Relaxed crystal structures

BaMg2GeSi (I4mm), relaxed in r2SCAN:
{"group": "I4mm", "cell": {"a": 4.661, "c": 11.168}, "sites": [["Ba", "2a", 0, 0, 0], ["Si", "2a", 0, 0, 0.385], ["Ge", "2a", 0, 0, 0.6133], ["Mg", "4b", 0, 0.5, 0.2506]]}

BaZn2GeSi (I4mm), relaxed in r2SCAN:
{"group": "I4mm", "cell": {"a": 4.523, "c": 10.246}, "sites": [["Ba", "2a", 0, 0, 0], ["Si", "2a", 0, 0, 0.374], ["Ge", "2a", 0, 0, 0.6185], ["Zn", "4b", 0, 0.5, 0.2513]]}

BaZnAl2Si (I4mm), relaxed in r2SCAN:
{"group": "I4mm", "cell": {"a": 4.446, "c": 10.896}, "sites": [["Ba", "2a", 0, 0, 0], ["Si", "2a", 0, 0, 0.3847], ["Zn", "2a", 0, 0, 0.6231], ["Al", "4b", 0, 0.5, 0.2499]]}

BaCd2GeSi (I4mm), relaxed in r2SCAN:
{"group": "I4mm", "cell": {"a": 4.729, "c": 10.93}, "sites": [["Ba", "2a", 0, 0, 0], ["Si", "2a", 0, 0, 0.3825], ["Ge", "2a", 0, 0, 0.6082], ["Cd", "4b", 0, 0.5, 0.2505]]}

BaNiSn3 (I4mm), relaxed in r2SCAN:
{"group": "I4mm", "cell": {"a": 4.833, "c": 10.97}, "sites": [["Ba", "2a", 0, 0, 0], ["Ni", "2a", 0, 0, 0.3415], ["Sn", "2a", 0, 0, 0.5738], ["Sn", "4b", 0, 0.5, 0.2511]]}

BaRhSn2Sb (I4mm), relaxed in r2SCAN:
{"group": "I4mm", "cell": {"a": 4.888, "c": 11.208}, "sites": [["Ba", "2a", 0, 0, 0], ["Rh", "2a", 0, 0, 0.336], ["Sb", "2a", 0, 0, 0.5675], ["Sn", "4b", 0, 0.5, 0.2451]]}

BaMg2SnGe (I4mm), relaxed in r2SCAN:
{"group": "I4mm", "cell": {"a": 4.788, "c": 11.823}, "sites": [["Ba", "2a", 0, 0, 0], ["Ge", "2a", 0, 0, 0.3795], ["Sn", "2a", 0, 0, 0.6153], ["Mg", "4b", 0, 0.5, 0.2565]]}

BaInAl3 (I4mm), relaxed in r2SCAN:
{"group": "I4mm", "cell": {"a": 4.654, "c": 11.579}, "sites": [["Ba", "2a", 0, 0, 0], ["In", "2a", 0, 0, 0.3815], ["Al", "2a", 0, 0, 0.6223], ["Al", "4b", 0, 0.5, 0.2435]]}

BaMgAl2Si (I4mm), relaxed in PBEsol:
{"group": "I4mm", "cell": {"a": 4.456, "c": 11.597}, "sites": [["Ba", "2a", 0, 0, 0], ["Si", "2a", 0, 0, 0.3854], ["Mg", "2a", 0, 0, 0.6193], ["Al", "4b", 0, 0.5, 0.2642]]}

BaNiSi3 (I4mm), relaxed in r2SCAN:
{"group": "I4mm", "cell": {"a": 4.283, "c": 10.087}, "sites": [["Ba", "2a", 0, 0, 0], ["Ni", "2a", 0, 0, 0.349], ["Si", "2a", 0, 0, 0.6065], ["Si", "4b", 0, 0.5, 0.2505]]}
